Relaxed structures from a DFT study of Y on Au's site in Au (Fm-3m)

They can include metastable forms and reference structures, such as a clean host or a free molecule. Learned potentials proposed many of the starting structures, and made any amorphous part.

A periodic cell (Au107Y), relaxed in PBEsol:
108
Lattice="0 0 12.2475 12.2475 0 0 0 12.2475 0" pbc="T T T"
Au 2.039 0.003 2.037
Au 0.005 2.05 2.043
Au 4.073 2.05 2.043
Au 2.039 4.089 2.044
Au 6.116 4.094 2.043
Au 10.21 4.093 2.043
Au 0.001 6.127 2.044
Au 4.077 6.127 2.044
Au 8.163 6.127 2.037
Au 2.039 8.165 2.044
Au 6.116 8.161 2.043
Au 10.21 8.161 2.044
Au 0.006 10.204 2.043
Au 4.073 10.204 2.043
Au 6.094 0.003 2.065
Au 10.232 0.003 2.066
Au 8.162 2.072 2.065
Au 8.163 10.182 2.065
Au 0.021 0.003 4.103
Au 4.057 0.004 4.103
Au 8.163 0.003 4.082
Au 2.039 2.051 4.082
Au 6.116 2.051 4.086
Au 10.21 2.05 4.086
Au 0 4.088 4.081
Au 4.078 4.088 4.081
Au 8.163 4.109 4.102
Au 2.039 6.127 4.083
Au 6.115 6.127 4.082
Au 10.211 6.127 4.082
Au 8.163 8.145 4.102
Au 0 8.166 4.081
Au 4.078 8.166 4.081
Au 2.039 10.203 4.082
Au 6.116 10.204 4.087
Au 10.21 10.204 4.087
Au 2.039 0.003 6.12
Au 6.121 0.003 6.12
Au 10.204 0.003 6.12
Au 8.163 2.044 6.12
Au 0.001 2.051 6.12
Au 4.077 2.051 6.12
Au 2.039 4.09 6.12
Au 6.115 4.089 6.12
Au 10.211 4.089 6.12
Au 0.002 6.127 6.12
Au 4.076 6.127 6.12
Au 8.163 6.127 6.12
Au 2.039 8.164 6.12
Au 6.115 8.165 6.12
Au 10.211 8.165 6.12
Au 0.002 10.203 6.12
Au 4.077 10.203 6.12
Au 8.163 10.21 6.12
Au 0.021 0.003 8.138
Au 4.056 0.003 8.138
Au 8.163 4.109 8.138
Au 8.163 8.145 8.138
Au 8.163 0.003 8.159
Au 2.039 2.051 8.158
Au 6.116 2.05 8.153
Au 10.21 2.05 8.154
Au 0 4.088 8.159
Au 4.078 4.088 8.159
Au 2.039 6.127 8.157
Au 6.115 6.127 8.158
Au 10.211 6.127 8.158
Au 0 8.166 8.159
Au 4.078 8.166 8.159
Au 2.039 10.203 8.158
Au 6.116 10.204 8.154
Au 10.21 10.203 8.154
Au 2.039 0.003 10.203
Au 6.094 0.003 10.175
Au 10.232 0.003 10.174
Au 0.006 2.05 10.197
Au 4.073 2.05 10.197
Au 8.162 2.072 10.175
Au 2.039 4.089 10.196
Au 6.115 4.094 10.197
Au 10.21 4.093 10.197
Au 0.001 6.127 10.196
Au 4.076 6.127 10.196
Au 8.163 6.127 10.203
Au 2.039 8.165 10.196
Au 6.116 8.161 10.197
Au 10.21 8.161 10.197
Au 0.006 10.204 10.197
Au 4.072 10.204 10.197
Au 8.163 10.182 10.175
Au 0 0.003 12.244
Au 4.079 0.003 12.244
Y 8.164 0.004 12.243
Au 2.039 2.044 12.244
Au 6.094 2.073 12.244
Au 10.232 2.073 12.244
Au 0.021 4.109 12.244
Au 4.057 4.11 12.244
Au 8.162 4.089 12.244
Au 2.039 6.127 12.244
Au 6.121 6.127 12.244
Au 10.204 6.127 12.244
Au 0.021 8.145 12.244
Au 4.056 8.145 12.244
Au 8.163 8.166 12.244
Au 2.039 10.21 12.244
Au 6.094 10.182 12.244
Au 10.232 10.181 12.244
